Relaxed structures: R-3m Y2C(10-14) on Fm-3m CaS(100)

5 cells of Y2C(10-14) on 8 of CaS(100), with [3-2-1-1] along [011]; the film is strained by −0.4% and −2.7% in the plane and +1.5% along its normal. The learned potential PET-MAD placed the film on the substrate, for up to three pairs of terminations. DFT then relaxed up to 6 Å on each side of the interface, with the rest of the substrate held and the rest of the film rigid, and the same atoms of each slab alone.

The interface (25 C, 56 Ca, 56 S and 50 Y atoms), relaxed in r2SCAN+rVV10:
187
Lattice="8.0386 0 0 0 16.0772 0 0 0 44.8" pbc="T T F"
S 2.013 2.008 7.096
S 6.032 2.008 7.096
S 2.013 6.027 7.096
S 6.032 6.027 7.096
S 2.013 10.046 7.096
S 6.032 10.046 7.096
S 2.013 14.066 7.096
S 6.032 14.066 7.096
Ca 0.003 4.017 7.178
Ca 4.023 4.017 7.178
Ca 0.003 8.036 7.178
Ca 4.023 8.036 7.178
Ca 0.003 12.055 7.178
Ca 4.023 12.055 7.178
Ca 0.003 16.074 7.178
Ca 4.023 16.074 7.178
Ca 2.012 2.009 9.936
Ca 6.031 2.009 9.936
Ca 2.012 6.028 9.936
Ca 6.031 6.028 9.936
Ca 2.012 10.047 9.936
Ca 6.031 10.047 9.936
Ca 2.012 14.067 9.936
Ca 6.031 14.067 9.936
S 0 -0.001 9.971
S 4.02 -0.001 9.971
S 0 4.019 9.971
S 4.02 4.019 9.971
S 0 8.038 9.971
S 4.02 8.038 9.971
S 0 12.057 9.971
S 4.02 12.057 9.971
Ca 0 0 12.793
Ca 4.019 0 12.793
S 2.01 2.01 12.793
S 6.029 2.01 12.793
Ca 0 4.019 12.793
Ca 4.019 4.019 12.793
S 2.01 6.029 12.793
S 6.029 6.029 12.793
Ca 0 8.039 12.793
Ca 4.019 8.039 12.793
S 2.01 10.048 12.793
S 6.029 10.048 12.793
Ca 0 12.058 12.793
Ca 4.019 12.058 12.793
S 2.01 14.067 12.793
S 6.029 14.067 12.793
S 0 0 15.636
S 4.019 0 15.636
Ca 2.01 2.01 15.636
Ca 6.029 2.01 15.636
S 0 4.019 15.636
S 4.019 4.019 15.636
Ca 2.01 6.029 15.636
Ca 6.029 6.029 15.636
S 0 8.039 15.636
S 4.019 8.039 15.636
Ca 2.01 10.048 15.636
Ca 6.029 10.048 15.636
S 0 12.058 15.636
S 4.019 12.058 15.636
Ca 2.01 14.067 15.636
Ca 6.029 14.067 15.636
Ca 0 0 18.478
Ca 4.019 0 18.478
S 2.01 2.01 18.478
S 6.029 2.01 18.478
Ca 0 4.019 18.478
Ca 4.019 4.019 18.478
S 2.01 6.029 18.478
S 6.029 6.029 18.478
Ca 0 8.039 18.478
Ca 4.019 8.039 18.478
S 2.01 10.048 18.478
S 6.029 10.048 18.478
Ca 0 12.058 18.478
Ca 4.019 12.058 18.478
S 2.01 14.067 18.478
S 6.029 14.067 18.478
S 0.04 0 21.254
Ca 2.033 2.013 21.292
Ca 6.029 1.99 21.309
S 0.018 3.998 21.325
S 4.009 3.998 21.342
Ca 2.01 6.032 21.333
Ca 6.029 6.02 21.314
S 4.022 8.034 21.287
S 8.026 8.03 21.333
Ca 2.002 10.065 21.314
Ca 6.017 10.056 21.345
S 4.028 12.061 21.315
S 8.028 12.07 21.288
Ca 2.053 14.054 21.32
Ca 6.014 14.059 21.287
S 4.017 0.021 21.36
Ca 0.131 15.966 23.931
Ca 4.049 8.075 24.033
S 6.123 1.903 24.126
Ca 7.909 3.986 24.107
Ca 0.001 7.958 24.13
S 1.954 10.123 24.108
Ca 7.983 12.019 24.055
S 6.102 14.033 24.098
Ca 3.995 4.072 24.151
S 2.053 6.046 24.213
S 6.008 5.992 24.15
Ca 3.943 12.15 24.186
S 2.078 14.134 24.2
Ca 4.204 0.001 24.29
S 5.949 10.047 24.293
S 1.967 2.073 24.718
Y 7.228 1.063 26.801
Y 5.888 13.764 26.886
Y 2.583 7.12 27.044
C 4.937 16.038 27.028
Y 1.116 4.075 27.116
Y 6.14 5.587 27.147
Y 4.449 10.272 27.06
C 3.787 12.611 27.115
C 6.939 3.305 27.206
Y 1.513 11.699 27.248
Y 2.769 14.981 27.187
Y 4.336 2.311 27.287
C 0.342 6.447 27.316
Y 7.799 8.768 27.459
C 2.222 9.405 27.475
Y 5.097 16.003 29.541
Y 6.745 3.174 29.587
Y 3.608 12.77 29.592
C 4.428 2.271 29.67
C 6.028 5.515 29.75
Y 0.316 6.349 29.69
C 1.298 11.922 29.689
C 2.817 15.119 29.655
Y 3.734 4.672 29.838
C 7.71 8.731 29.806
Y 2.019 9.548 29.791
Y 0.518 14.277 29.814
Y 2.083 1.42 29.86
Y 5.345 7.872 29.851
Y 6.988 11.107 29.853
Y 4.427 2.303 32.212
Y 6.035 5.518 32.212
Y 7.643 8.734 32.212
Y 1.212 11.949 32.212
Y 2.82 15.165 32.212
C 2.117 1.442 32.34
C 3.725 4.658 32.34
C 5.332 7.873 32.34
C 6.94 11.089 32.34
C 0.509 14.304 32.34
Y 7.839 0.587 32.465
Y 1.408 3.803 32.465
Y 3.016 7.018 32.465
Y 4.623 10.234 32.465
Y 6.231 13.449 32.465
Y 2.112 1.44 34.843
Y 3.72 4.655 34.843
Y 5.328 7.871 34.843
Y 6.936 11.086 34.843
Y 0.505 14.302 34.843
C 7.836 0.591 34.953
Y 7.129 2.955 35.001
C 1.405 3.807 34.953
Y 0.698 6.171 35.001
C 3.013 7.022 34.953
Y 2.306 9.386 35.001
C 4.621 10.238 34.953
Y 3.913 12.601 35.001
C 6.229 13.453 34.953
Y 5.521 15.817 35.001
Y 7.76 0.626 37.398
C 7.04 2.997 37.403
Y 1.329 3.841 37.398
C 0.609 6.212 37.403
Y 2.937 7.057 37.398
C 2.216 9.428 37.403
Y 4.545 10.272 37.398
C 3.824 12.643 37.403
Y 6.152 13.488 37.398
C 5.432 15.859 37.403
Y 4.861 2.075 37.685
Y 6.469 5.291 37.685
Y 0.038 8.506 37.685
Y 1.646 11.722 37.685
Y 3.254 14.937 37.685

The strained slab of R-3m Y2C(10-14) alone (25 C and 50 Y atoms), relaxed in r2SCAN+rVV10:
75
Lattice="8.0386 0 0 0 16.0772 0 0 0 24" pbc="T T F"
Y 7.567 0.731 6.685
Y 1.136 3.946 6.684
Y 2.744 7.162 6.684
Y 4.352 10.377 6.685
Y 5.959 13.593 6.684
Y 4.654 2.188 6.936
C 6.977 3.036 6.945
Y 6.261 5.404 6.936
C 0.546 6.251 6.945
Y 7.869 8.619 6.937
C 2.154 9.466 6.946
Y 1.439 11.834 6.936
C 3.762 12.682 6.945
Y 3.046 15.05 6.936
C 5.369 15.897 6.945
Y 6.884 3.081 9.328
Y 0.453 6.296 9.328
Y 2.061 9.512 9.328
Y 3.669 12.727 9.328
Y 5.276 15.943 9.328
C 4.564 2.231 9.371
C 6.172 5.446 9.372
C 7.78 8.662 9.372
C 1.349 11.877 9.372
C 2.956 15.093 9.372
Y 2.233 1.389 9.5
Y 3.841 4.604 9.5
Y 5.449 7.82 9.5
Y 7.057 11.035 9.5
Y 0.626 14.251 9.5
Y 4.537 2.249 11.874
Y 6.144 5.465 11.874
Y 7.752 8.68 11.874
Y 1.321 11.896 11.874
Y 2.929 15.111 11.874
C 2.227 1.389 12.002
C 3.834 4.604 12.002
C 5.442 7.82 12.002
C 7.05 11.035 12.002
C 0.619 14.251 12.002
Y 7.949 0.534 12.126
Y 1.518 3.749 12.126
Y 3.125 6.965 12.126
Y 4.733 10.18 12.126
Y 6.341 13.396 12.126
Y 2.222 1.386 14.504
Y 3.83 4.602 14.504
Y 5.437 7.817 14.504
Y 7.045 11.033 14.504
Y 0.614 14.248 14.504
C 7.946 0.538 14.614
C 1.515 3.753 14.614
C 3.123 6.968 14.614
C 4.731 10.184 14.614
C 6.338 13.399 14.614
Y 7.238 2.902 14.662
Y 0.808 6.117 14.662
Y 2.415 9.332 14.662
Y 4.023 12.548 14.662
Y 5.631 15.763 14.662
Y 7.87 0.572 17.059
C 7.149 2.943 17.065
Y 1.439 3.788 17.059
C 0.718 6.159 17.065
Y 3.046 7.003 17.059
C 2.326 9.374 17.065
Y 4.654 10.219 17.059
C 3.934 12.59 17.065
Y 6.262 13.434 17.059
C 5.542 15.805 17.065
Y 4.971 2.022 17.346
Y 6.579 5.237 17.346
Y 0.148 8.452 17.346
Y 1.755 11.668 17.346
Y 3.363 14.883 17.346
